Relaxed structures from a DFT study of the etch step *AlCl + *O + HF(g) + H2O(g) → *AlCl-F + *O-H + H2O(g) (HF splitting its H-F bond over AlCl and O, with H2O as the proton's relay) on chlorinated α-Al2O3(0001), with 5.1 terminal Cl and 5.1 bridging OH per nm²

They can include metastable forms, forms that only their symmetry keeps from distorting, and reference structures, such as a clean host or a free molecule. Many lattices were held, and may come from another functional. Learned potentials proposed many of the starting structures, and made any amorphous part.

A slab (56 Al, 14 Cl, 1 F, 17 H and 85 O atoms), relaxed in r2SCAN+rVV10 with the first 49 atoms held:
173
Lattice="12.5758 0 0 -6.2879 10.891 0 0 0 27.5" pbc="T T F"
Cl 7.958 1.451 6
Cl 3.473 2.996 6
Cl -1.035 4.543 6
Cl 7.07 6.114 6
Cl 2.557 7.667 6
Cl -1.926 9.218 6
Cl 6.163 10.778 6
H 1.761 1.189 7.833
H 9.84 2.75 7.829
H 5.354 4.301 7.833
H 0.86 5.86 7.831
H -3.632 7.416 7.831
H 4.453 8.972 7.831
H -0.038 10.528 7.832
Al 7.937 1.525 8.087
Al 3.446 3.079 8.087
Al -1.046 4.635 8.087
Al 7.04 6.192 8.087
Al 2.547 7.748 8.087
Al -1.944 9.303 8.087
Al 6.141 10.86 8.087
O 1.212 1.088 8.631
O 9.296 2.645 8.631
O 4.805 4.2 8.631
O 0.312 5.756 8.629
O -4.177 7.312 8.631
O 3.905 8.868 8.629
O -0.585 10.424 8.63
O 10.987 0.624 8.8
O 3.785 1.535 8.829
O 6.496 2.179 8.801
O -0.706 3.09 8.828
O 2.005 3.735 8.8
O 7.377 4.646 8.828
O -2.487 5.291 8.801
O 2.886 6.202 8.827
O 5.598 6.847 8.8
O -1.605 7.758 8.828
O 1.106 8.403 8.801
O 6.479 9.314 8.828
O -3.385 9.959 8.801
O 1.988 10.87 8.827
Al 5.338 1.126 9.641
Al 0.847 2.682 9.64
Al 8.931 4.238 9.641
Al 4.44 5.794 9.639
Al -0.051 7.349 9.64
Al -4.543 8.906 9.64
Al 3.542 10.462 9.64
Al 2.734 0.52 9.985
Al 10.817 2.077 9.984
Al 6.326 3.633 9.984
Al 1.835 5.188 9.985
Al -2.657 6.743 9.984
Al 5.43 8.298 9.984
Al 0.937 9.856 9.983
O 4.307 0.08 10.879
O 6.744 0.545 10.904
O 9.609 0.962 10.917
O -0.183 1.636 10.88
O 2.253 2.103 10.911
O 5.115 2.52 10.919
O 7.901 3.193 10.872
O 10.34 3.66 10.908
O 0.625 4.073 10.922
O 3.407 4.747 10.88
O 5.842 5.215 10.905
O 8.713 5.633 10.92
O -1.082 6.304 10.878
O 1.355 6.772 10.909
O 4.219 7.189 10.919
O 7.005 7.857 10.879
O -3.137 8.325 10.909
O -0.271 8.743 10.922
O 2.51 9.416 10.878
O 4.948 9.881 10.908
O -4.763 10.3 10.92
Al 12.562 0.001 11.73
Al 8.068 1.563 11.729
Al 3.58 3.116 11.736
Al -0.914 4.675 11.734
Al 7.173 6.222 11.738
Al 2.681 7.785 11.732
Al -1.812 9.336 11.734
Al 5.405 1.032 12.236
Al 0.912 2.586 12.237
Al 8.996 4.146 12.243
Al 4.51 5.696 12.24
Al 0.013 7.255 12.24
Al -4.471 8.8 12.242
Al 3.608 10.371 12.238
O 7.45 4.749 13.035
O 2.969 6.298 13.049
O 6.563 9.406 13.047
O 8.357 0.074 13.056
O 11.225 0.493 13.064
O 1.089 0.959 13.105
O 3.864 1.628 13.056
O 6.726 2.041 13.051
O 9.176 2.506 13.073
O -0.623 3.181 13.069
O 2.235 3.598 13.073
O 4.682 4.064 13.101
O -2.255 5.149 13.07
O 0.193 5.613 13.083
O 5.83 6.715 13.062
O 8.277 7.176 13.112
O -1.523 7.85 13.058
O 1.34 8.273 13.072
O 3.778 8.739 13.098
O -3.151 9.821 13.062
O -0.711 10.293 13.096
Al 2.665 0.508 13.996
Al 10.726 2.084 13.996
Al 6.274 3.626 14.01
Al 1.758 5.187 13.983
Al -2.729 6.722 14.039
Al 5.354 8.291 13.987
Al 0.859 9.867 13.992
Al 8.136 1.494 14.321
Al 3.656 3.024 14.329
Al -0.862 4.583 14.328
Al 7.241 6.124 14.333
Al 2.746 7.697 14.327
Al -1.743 9.241 14.323
Al 6.341 10.796 14.317
O 9.686 1.059 15.141
O 6.988 0.432 15.189
O 2.495 1.974 15.191
O 5.198 2.613 15.164
O 7.779 3.114 15.226
O -2.005 3.522 15.211
O 0.698 4.177 15.174
O 6.066 5.092 15.179
O 8.761 5.704 15.178
O 1.593 6.639 15.169
O 4.296 7.287 15.151
O -2.898 8.202 15.189
O -0.186 8.851 15.16
O 5.183 9.748 15.166
O -4.687 10.392 15.153
O 3.27 4.62 15.331
O -1.205 6.189 15.277
O 6.864 7.733 15.337
O -2.117 10.841 15.311
O -0.316 1.489 15.355
O 2.387 9.287 15.372
Al 1.031 2.611 15.839
Al 5.53 1.064 15.89
Al 4.624 5.738 15.879
Al 0.131 7.282 15.851
Al -4.35 8.842 15.884
Al 3.745 10.41 15.872
H 11.7 1.358 16.142
H 7.303 2.962 16.065
Al 9.186 4.228 16.061
H 2.711 4.536 16.123
H -1.683 5.957 16.135
H 6.309 7.637 16.131
H 1.805 9.186 16.146
H -2.628 10.723 16.133
F -2.347 5.234 17.224
Cl 8.409 3.253 17.938
Cl 5.297 0.977 17.972
Cl 1.028 2.627 17.988
Cl 4.531 5.797 17.973
Cl 0.15 7.288 17.956
Cl -4.399 8.898 17.977
Cl 3.896 10.601 17.963
H -1.748 4.622 18.336
H -0.656 3.464 18.766
H 10.323 3.311 19.029
O -1.483 3.935 19.074

A slab (56 Al, 14 Cl, 1 F, 15 H and 84 O atoms), relaxed in r2SCAN+rVV10 with the first 49 atoms held:
170
Lattice="12.5758 0 0 -6.2879 10.891 0 0 0 27.5" pbc="T T F"
Cl 7.958 1.451 6
Cl 3.473 2.996 6
Cl -1.035 4.543 6
Cl 7.07 6.114 6
Cl 2.557 7.667 6
Cl -1.926 9.218 6
Cl 6.163 10.778 6
H 1.761 1.189 7.833
H 9.84 2.75 7.829
H 5.354 4.301 7.833
H 0.86 5.86 7.831
H -3.632 7.416 7.831
H 4.453 8.972 7.831
H -0.038 10.528 7.832
Al 7.937 1.525 8.087
Al 3.446 3.079 8.087
Al -1.046 4.635 8.087
Al 7.04 6.192 8.087
Al 2.547 7.748 8.087
Al -1.944 9.303 8.087
Al 6.141 10.86 8.087
O 1.212 1.088 8.631
O 9.296 2.645 8.631
O 4.805 4.2 8.631
O 0.312 5.756 8.629
O -4.177 7.312 8.631
O 3.905 8.868 8.629
O -0.585 10.424 8.63
O 10.987 0.624 8.8
O 3.785 1.535 8.829
O 6.496 2.179 8.801
O -0.706 3.09 8.828
O 2.005 3.735 8.8
O 7.377 4.646 8.828
O -2.487 5.291 8.801
O 2.886 6.202 8.827
O 5.598 6.847 8.8
O -1.605 7.758 8.828
O 1.106 8.403 8.801
O 6.479 9.314 8.828
O -3.385 9.959 8.801
O 1.988 10.87 8.827
Al 5.338 1.126 9.641
Al 0.847 2.682 9.64
Al 8.931 4.238 9.641
Al 4.44 5.794 9.639
Al -0.051 7.349 9.64
Al -4.543 8.906 9.64
Al 3.542 10.462 9.64
Al 2.736 0.521 9.984
Al 10.816 2.077 9.982
Al 6.327 3.632 9.987
Al 1.837 5.187 9.986
Al -2.658 6.747 9.983
Al 5.429 8.296 9.981
Al 0.935 9.857 9.983
O 4.309 0.082 10.877
O 6.746 0.547 10.906
O 9.608 0.964 10.92
O -0.188 1.639 10.885
O 2.252 2.104 10.911
O 5.118 2.52 10.92
O 7.906 3.192 10.878
O 10.343 3.662 10.917
O 0.621 4.068 10.93
O 3.407 4.745 10.879
O 5.844 5.215 10.904
O 8.72 5.632 10.925
O -1.09 6.304 10.883
O 1.35 6.77 10.907
O 4.217 7.188 10.916
O 7.006 7.857 10.873
O -3.135 8.328 10.906
O -0.274 8.742 10.922
O 2.508 9.415 10.877
O 4.945 9.878 10.9
O -4.761 10.301 10.915
Al 8.068 1.559 11.736
Al 3.581 3.114 11.74
Al -0.917 4.679 11.728
Al 7.174 6.226 11.733
Al 2.679 7.779 11.734
Al -1.811 9.343 11.735
Al 6.276 10.885 11.717
Al 5.411 1.038 12.24
Al 0.912 2.586 12.245
Al 4.51 5.694 12.24
Al 0.012 7.265 12.244
Al -4.465 8.801 12.24
Al 3.597 10.355 12.228
Al 8.992 4.15 12.25
O 11.229 0.469 13.038
O 7.45 4.757 13.035
O 2.967 6.296 13.045
O 6.566 9.404 13.038
O 8.364 0.083 13.061
O 1.093 0.956 13.096
O 3.869 1.634 13.054
O 6.738 2.049 13.054
O 9.199 2.522 13.095
O -0.644 3.171 13.106
O 2.234 3.599 13.073
O 4.684 4.066 13.103
O -2.258 5.128 13.123
O 0.192 5.61 13.072
O 5.828 6.724 13.052
O 8.28 7.183 13.102
O -1.529 7.847 13.061
O 1.341 8.277 13.065
O 3.775 8.735 13.092
O -3.149 9.828 13.057
O -0.706 10.298 13.092
Al 10.743 2 13.939
Al 2.675 0.514 14.001
Al 6.282 3.634 14.028
Al 1.764 5.183 13.991
Al 5.346 8.297 13.989
Al 0.861 9.872 14.009
Al -2.733 6.745 14.068
Al 8.136 1.513 14.34
Al 3.666 3.029 14.335
Al -0.843 4.636 14.314
Al 7.217 6.151 14.312
Al 2.737 7.694 14.327
Al -1.742 9.253 14.324
Al -6.215 10.784 14.302
O 9.7 1.07 15.135
O 4.288 7.289 15.145
O -0.193 8.849 15.142
O 6.992 0.443 15.196
O 2.507 1.978 15.19
O 5.205 2.619 15.167
O 7.795 3.126 15.236
O 0.678 4.156 15.158
O 6.06 5.11 15.169
O 8.729 5.762 15.171
O 1.574 6.632 15.151
O -2.902 8.225 15.195
O 5.178 9.764 15.151
O -4.682 10.4 15.154
O -0.322 1.49 15.318
O -2.033 3.553 15.342
O 3.264 4.625 15.335
O -1.209 6.179 15.322
O 6.848 7.755 15.317
O -2.111 10.854 15.299
O 2.38 9.283 15.369
Al 5.537 1.076 15.91
Al 1.053 2.604 15.866
Al 4.624 5.747 15.892
Al 0.128 7.293 15.874
Al -4.36 8.85 15.898
Al 3.738 10.41 15.878
H 7.332 2.997 16.099
H -1.553 3.295 16.149
H 2.726 4.538 16.143
H 6.307 7.653 16.123
H -2.609 10.734 16.13
H 11.845 1.222 16.165
Al 9.006 4.41 16.233
H -1.681 5.868 16.208
H 1.841 9.138 16.171
F -2.316 5.176 17.202
Cl 0.724 2.631 17.933
Cl 0.333 7.482 17.944
Cl 5.246 0.94 17.974
Cl 7.912 3.71 17.95
Cl 4.522 5.818 17.973
Cl -4.51 8.874 17.978
Cl 3.874 10.58 17.954

A slab (56 Al, 14 Cl, 1 F, 15 H and 84 O atoms), relaxed in r2SCAN+rVV10 with the first 49 atoms held:
170
Lattice="12.5758 0 0 -6.2879 10.891 0 0 0 27.5" pbc="T T F"
Cl 7.958 1.451 6
Cl 3.473 2.996 6
Cl -1.035 4.543 6
Cl 7.07 6.114 6
Cl 2.557 7.667 6
Cl -1.926 9.218 6
Cl 6.163 10.778 6
H 1.761 1.189 7.833
H 9.84 2.75 7.829
H 5.354 4.301 7.833
H 0.86 5.86 7.831
H -3.632 7.416 7.831
H 4.453 8.972 7.831
H -0.038 10.528 7.832
Al 7.937 1.525 8.087
Al 3.446 3.079 8.087
Al -1.046 4.635 8.087
Al 7.04 6.192 8.087
Al 2.547 7.748 8.087
Al -1.944 9.303 8.087
Al 6.141 10.86 8.087
O 1.212 1.088 8.631
O 9.296 2.645 8.631
O 4.805 4.2 8.631
O 0.312 5.756 8.629
O -4.177 7.312 8.631
O 3.905 8.868 8.629
O -0.585 10.424 8.63
O 10.987 0.624 8.8
O 3.785 1.535 8.829
O 6.496 2.179 8.801
O -0.706 3.09 8.828
O 2.005 3.735 8.8
O 7.377 4.646 8.828
O -2.487 5.291 8.801
O 2.886 6.202 8.827
O 5.598 6.847 8.8
O -1.605 7.758 8.828
O 1.106 8.403 8.801
O 6.479 9.314 8.828
O -3.385 9.959 8.801
O 1.988 10.87 8.827
Al 5.338 1.126 9.641
Al 0.847 2.682 9.64
Al 8.931 4.238 9.641
Al 4.44 5.794 9.639
Al -0.051 7.349 9.64
Al -4.543 8.906 9.64
Al 3.542 10.462 9.64
Al 2.732 0.522 9.984
Al 10.818 2.078 9.985
Al 6.325 3.629 9.983
Al 1.836 5.186 9.984
Al -2.655 6.743 9.983
Al 5.428 8.3 9.984
Al 0.937 9.856 9.982
O 4.304 0.081 10.876
O 6.742 0.546 10.903
O 9.607 0.963 10.916
O -0.186 1.638 10.877
O 2.251 2.103 10.909
O 5.115 2.521 10.917
O 7.9 3.198 10.879
O 10.339 3.667 10.915
O 0.627 4.075 10.92
O 3.412 4.746 10.877
O 5.849 5.211 10.912
O 8.714 5.633 10.925
O -1.087 6.302 10.883
O 1.354 6.771 10.906
O 4.222 7.187 10.918
O 7.007 7.855 10.884
O -3.138 8.323 10.916
O -0.273 8.743 10.919
O 2.511 9.415 10.874
O 4.949 9.881 10.908
O -4.763 10.297 10.92
Al 12.562 0.006 11.73
Al 8.067 1.56 11.732
Al 3.58 3.113 11.739
Al -0.907 4.672 11.743
Al 7.174 6.219 11.724
Al 2.681 7.784 11.731
Al -1.809 9.346 11.732
Al 5.406 1.035 12.239
Al 0.911 2.591 12.241
Al 8.997 4.134 12.248
Al 4.504 5.689 12.24
Al 0.021 7.257 12.236
Al -4.474 8.804 12.244
Al 3.603 10.372 12.237
O 3.864 1.632 13.049
O 6.727 2.044 13.047
O 2.967 6.296 13.043
O -1.524 7.857 13.045
O 8.351 0.068 13.052
O 11.224 0.489 13.06
O 1.083 0.957 13.092
O 9.18 2.498 13.071
O -0.634 3.189 13.059
O 2.24 3.605 13.061
O 4.688 4.066 13.106
O 7.475 4.758 13.078
O -2.282 5.156 13.109
O 0.176 5.616 13.08
O 5.831 6.721 13.055
O 8.282 7.161 13.135
O 1.34 8.273 13.063
O 3.773 8.738 13.089
O 6.564 9.402 13.052
O -3.156 9.819 13.069
O -0.719 10.294 13.091
Al 2.658 0.527 13.995
Al 10.733 2.07 13.999
Al 6.273 3.613 14.037
Al 1.75 5.182 13.984
Al -2.681 6.75 13.98
Al 5.336 8.308 13.982
Al 0.852 9.859 14.005
Al 8.133 1.481 14.32
Al 3.652 3.029 14.336
Al 7.175 6.142 14.301
Al 2.741 7.693 14.325
Al -1.76 9.253 14.327
Al 6.332 10.81 14.32
Al -0.855 4.579 14.352
O 9.682 1.048 15.138
O 0.706 4.165 15.147
O 1.584 6.631 15.149
O 4.297 7.282 15.138
O -0.214 8.838 15.13
O -4.693 10.408 15.146
O 6.976 0.427 15.181
O 2.484 1.977 15.169
O 5.191 2.605 15.164
O 7.767 3.099 15.218
O -1.999 3.506 15.204
O 6.056 5.097 15.181
O -2.929 8.171 15.178
O 5.18 9.747 15.161
O -0.314 1.493 15.349
O 8.727 5.682 15.307
O -1.207 6.183 15.312
O -2.127 10.839 15.32
O 3.271 4.616 15.354
O 6.878 7.717 15.354
O 2.375 9.272 15.368
Al 5.53 1.063 15.906
Al 1.04 2.619 15.888
Al 4.616 5.742 15.899
Al 0.148 7.297 15.868
Al -4.364 8.879 15.882
Al 3.736 10.4 15.89
H 7.36 2.905 16.088
H 2.71 4.507 16.144
H 8.813 6.224 16.118
H 6.304 7.634 16.138
H -2.639 10.751 16.146
H 11.733 1.36 16.158
Al 9.24 3.953 16.231
H -1.648 5.935 16.214
H 1.857 9.113 16.184
F 8.563 3.002 17.451
Cl -2.447 5.355 17.751
Cl 0.419 7.577 17.922
Cl 5.304 0.994 17.977
Cl 1.025 2.699 17.972
Cl 4.637 5.856 17.981
Cl -4.391 8.857 17.965
Cl 3.855 10.505 17.967

A slab (56 Al, 14 Cl, 1 F, 15 H and 84 O atoms), relaxed in r2SCAN+rVV10 with the first 49 atoms held:
170
Lattice="12.5758 0 0 -6.2879 10.891 0 0 0 27.5" pbc="T T F"
Cl 7.958 1.451 6
Cl 3.473 2.996 6
Cl -1.035 4.543 6
Cl 7.07 6.114 6
Cl 2.557 7.667 6
Cl -1.926 9.218 6
Cl 6.163 10.778 6.001
H 1.761 1.189 7.833
H 9.84 2.75 7.829
H 5.354 4.301 7.833
H 0.86 5.86 7.831
H -3.632 7.416 7.831
H 4.453 8.972 7.831
H -0.038 10.528 7.832
Al 7.937 1.525 8.087
Al 3.446 3.079 8.087
Al -1.046 4.635 8.087
Al 7.04 6.192 8.087
Al 2.547 7.748 8.087
Al -1.944 9.303 8.087
Al 6.141 10.86 8.087
O 1.212 1.088 8.631
O 9.296 2.645 8.631
O 4.805 4.2 8.631
O 0.312 5.756 8.629
O -4.177 7.312 8.631
O 3.905 8.868 8.629
O -0.585 10.424 8.63
O 10.987 0.624 8.8
O 3.785 1.535 8.829
O 6.496 2.179 8.801
O -0.706 3.09 8.828
O 2.005 3.735 8.8
O 7.378 4.646 8.828
O -2.487 5.291 8.801
O 2.886 6.202 8.827
O 5.598 6.847 8.8
O -1.605 7.758 8.828
O 1.106 8.403 8.801
O 6.479 9.314 8.828
O -3.385 9.958 8.801
O 1.988 10.87 8.827
Al 5.338 1.126 9.641
Al 0.847 2.682 9.64
Al 8.931 4.238 9.641
Al 4.44 5.794 9.639
Al -0.051 7.35 9.64
Al -4.543 8.906 9.64
Al 3.542 10.462 9.64
Al 2.735 0.518 9.984
Al 10.82 2.076 9.986
Al 6.33 3.63 9.985
Al 1.833 5.188 9.979
Al -2.657 6.744 9.984
Al 5.427 8.302 9.982
Al 0.936 9.857 9.985
O 4.312 0.08 10.876
O 6.751 0.552 10.921
O 9.615 0.964 10.927
O -0.183 1.63 10.878
O 2.253 2.099 10.907
O 5.123 2.521 10.925
O 7.901 3.189 10.888
O 10.334 3.657 10.914
O 0.627 4.074 10.916
O 3.408 4.747 10.87
O 5.845 5.216 10.906
O 8.711 5.631 10.92
O -1.086 6.301 10.878
O 1.351 6.767 10.901
O 4.214 7.188 10.917
O 6.999 7.863 10.875
O -3.138 8.327 10.908
O -0.274 8.744 10.917
O 2.51 9.419 10.876
O 4.949 9.884 10.913
O -4.762 10.298 10.923
Al 12.566 0.001 11.745
Al 3.574 3.114 11.727
Al -0.912 4.669 11.734
Al 7.174 6.232 11.718
Al 2.67 7.785 11.728
Al -1.81 9.338 11.735
Al 8.083 1.557 11.754
Al 5.414 1.027 12.242
Al 0.916 2.585 12.238
Al 4.492 5.711 12.223
Al 0.011 7.248 12.237
Al -4.475 8.813 12.241
Al 3.606 10.362 12.242
Al 9 4.138 12.262
O 3.879 1.631 13.045
O -0.63 3.176 13.029
O 7.451 4.739 13.048
O 2.956 6.285 13.047
O 1.337 8.26 13.044
O 8.368 0.083 13.069
O 11.221 0.485 13.084
O 1.084 0.953 13.101
O 6.742 2.062 13.09
O 9.167 2.501 13.122
O 2.241 3.597 13.059
O 4.659 4.078 13.076
O -2.264 5.15 13.083
O 0.175 5.616 13.088
O 5.822 6.713 13.055
O 8.266 7.178 13.086
O -1.526 7.85 13.052
O 3.781 8.727 13.086
O 6.56 9.412 13.061
O -3.144 9.828 13.059
O -0.703 10.288 13.095
Al 6.212 3.654 13.922
Al 2.668 0.513 13.988
Al 10.757 2.054 13.964
Al 1.743 5.173 13.999
Al -2.725 6.752 14.002
Al 5.342 8.305 13.999
Al 0.871 9.835 14.003
Al 3.655 3.021 14.327
Al -0.868 4.563 14.325
Al 7.189 6.149 14.298
Al 2.736 7.672 14.316
Al -1.732 9.257 14.335
Al 8.125 1.477 14.377
Al -6.221 10.807 14.361
O 5.24 2.627 15.129
O 0.696 4.151 15.121
O 8.725 5.827 15.119
O 4.292 7.261 15.137
O -0.194 8.806 15.146
O 6.975 0.39 15.176
O 9.698 1.056 15.22
O 2.511 1.956 15.154
O -1.937 3.443 15.168
O 6.088 5.051 15.162
O 1.573 6.63 15.17
O -2.891 8.213 15.179
O 5.178 9.759 15.191
O -4.661 10.381 15.151
O 6.833 7.745 15.324
O 2.357 9.277 15.255
O -2.087 10.854 15.34
O -0.24 1.471 15.423
O 3.283 4.592 15.362
O -1.245 6.123 15.35
O 7.959 2.911 15.662
Al 5.563 1.087 15.898
Al 1.092 2.637 15.893
Al 4.639 5.718 15.885
Al 0.116 7.258 15.895
Al -4.351 8.831 15.88
Al 3.719 10.348 15.926
H 8.82 5.558 16.054
H 6.286 7.659 16.129
H 1.881 9.137 16.098
H -2.645 10.752 16.132
H -0.809 1.409 16.227
H 7.184 3.204 16.167
H 2.779 4.426 16.188
H -1.741 5.885 16.158
Al 9.575 3.174 16.498
F 9.332 4.684 17.256
Cl 1.494 2.993 17.919
Cl 3.399 9.78 17.925
Cl 5.501 1.158 17.983
Cl 10.557 2.05 18.009
Cl 4.707 5.81 17.966
Cl 0.049 7.279 17.979
Cl -4.449 8.836 17.966

A slab (56 Al, 14 Cl, 1 F, 15 H and 84 O atoms), relaxed in r2SCAN+rVV10 with the first 49 atoms held:
170
Lattice="12.5758 0 0 -6.2879 10.891 0 0 0 27.5" pbc="T T F"
Cl 7.958 1.451 6
Cl 3.473 2.996 6
Cl -1.035 4.543 6
Cl 7.07 6.114 6
Cl 2.557 7.667 6
Cl -1.926 9.218 6
Cl 6.163 10.778 6
H 1.761 1.189 7.833
H 9.84 2.75 7.829
H 5.354 4.301 7.833
H 0.86 5.86 7.831
H -3.632 7.416 7.831
H 4.453 8.972 7.831
H -0.038 10.528 7.832
Al 7.937 1.525 8.087
Al 3.446 3.079 8.087
Al -1.046 4.635 8.087
Al 7.04 6.192 8.087
Al 2.547 7.748 8.087
Al -1.944 9.303 8.087
Al 6.141 10.86 8.087
O 1.212 1.088 8.631
O 9.296 2.645 8.631
O 4.805 4.2 8.631
O 0.312 5.756 8.629
O -4.177 7.312 8.631
O 3.905 8.868 8.629
O -0.585 10.424 8.63
O 10.987 0.624 8.8
O 3.785 1.535 8.829
O 6.496 2.179 8.801
O -0.706 3.09 8.828
O 2.005 3.735 8.8
O 7.377 4.646 8.828
O -2.487 5.291 8.801
O 2.886 6.202 8.827
O 5.598 6.847 8.8
O -1.605 7.758 8.828
O 1.106 8.403 8.801
O 6.479 9.314 8.828
O -3.385 9.959 8.801
O 1.988 10.87 8.827
Al 5.338 1.126 9.641
Al 0.847 2.682 9.64
Al 8.931 4.238 9.641
Al 4.44 5.794 9.639
Al -0.051 7.349 9.64
Al -4.543 8.906 9.64
Al 3.542 10.462 9.64
Al 2.736 0.521 9.984
Al 10.816 2.077 9.982
Al 6.327 3.632 9.987
Al 1.837 5.188 9.986
Al -2.658 6.747 9.983
Al 5.429 8.296 9.981
Al 0.935 9.857 9.983
O 4.309 0.082 10.877
O 6.746 0.547 10.906
O 9.608 0.965 10.92
O -0.188 1.639 10.885
O 2.251 2.104 10.91
O 5.118 2.52 10.92
O 7.906 3.192 10.878
O 10.343 3.662 10.917
O 0.62 4.068 10.929
O 3.407 4.745 10.879
O 5.844 5.216 10.904
O 8.72 5.632 10.925
O -1.09 6.305 10.883
O 1.35 6.77 10.907
O 4.217 7.188 10.916
O 7.006 7.857 10.873
O -3.135 8.328 10.906
O -0.273 8.742 10.922
O 2.509 9.415 10.877
O 4.945 9.878 10.901
O -4.761 10.301 10.915
Al 8.068 1.559 11.737
Al 3.581 3.114 11.74
Al -0.917 4.68 11.727
Al 7.174 6.226 11.733
Al 2.679 7.779 11.734
Al -1.811 9.343 11.736
Al 6.277 10.885 11.718
Al 5.411 1.038 12.24
Al 0.912 2.585 12.244
Al 4.51 5.694 12.24
Al 0.012 7.265 12.244
Al -4.465 8.802 12.24
Al 3.597 10.355 12.229
Al 8.992 4.15 12.25
O 11.229 0.469 13.038
O 7.45 4.758 13.035
O 2.968 6.296 13.045
O 6.566 9.404 13.039
O 8.364 0.083 13.061
O 1.092 0.956 13.097
O 3.869 1.634 13.054
O 6.738 2.05 13.054
O 9.199 2.522 13.095
O -0.645 3.172 13.105
O 2.233 3.599 13.071
O 4.684 4.066 13.103
O -2.259 5.129 13.122
O 0.191 5.611 13.071
O 5.827 6.724 13.052
O 8.28 7.183 13.102
O -1.528 7.848 13.061
O 1.342 8.278 13.065
O 3.775 8.735 13.093
O -3.149 9.828 13.058
O -0.706 10.298 13.092
Al 10.743 2.001 13.939
Al 2.675 0.514 14.002
Al 6.282 3.634 14.029
Al 1.764 5.183 13.99
Al 5.346 8.297 13.99
Al 0.862 9.872 14.01
Al -2.733 6.745 14.068
Al 8.136 1.514 14.34
Al 3.665 3.029 14.333
Al -0.844 4.637 14.312
Al 7.216 6.151 14.313
Al 2.738 7.695 14.328
Al -1.741 9.254 14.325
Al -6.216 10.784 14.304
O 9.7 1.071 15.134
O 4.289 7.289 15.149
O -0.191 8.849 15.143
O 6.992 0.444 15.196
O 2.506 1.978 15.19
O 5.204 2.62 15.167
O 7.795 3.126 15.237
O 0.677 4.157 15.155
O 6.059 5.11 15.169
O 8.728 5.763 15.171
O 1.574 6.633 15.15
O -2.902 8.226 15.195
O 5.178 9.764 15.152
O -4.682 10.4 15.154
O -0.321 1.491 15.321
O -2.034 3.554 15.343
O 3.26 4.624 15.329
O -1.209 6.18 15.32
O 6.848 7.755 15.317
O -2.111 10.854 15.301
O 2.381 9.284 15.37
Al 5.537 1.077 15.911
Al 1.054 2.607 15.866
Al 4.62 5.743 15.892
Al 0.128 7.292 15.874
Al -4.359 8.85 15.897
Al 3.739 10.413 15.878
H 7.333 2.997 16.101
H -1.552 3.3 16.15
H 2.724 4.537 16.139
H 6.307 7.653 16.122
H -2.608 10.734 16.131
H 11.843 1.224 16.168
Al 9.006 4.412 16.233
H -1.68 5.868 16.207
H 1.839 9.141 16.17
F -2.314 5.176 17.202
Cl 0.735 2.657 17.934
Cl 0.334 7.469 17.944
Cl 5.248 0.951 17.976
Cl 7.907 3.72 17.951
Cl 4.494 5.775 17.973
Cl -4.507 8.877 17.977
Cl 3.88 10.599 17.952
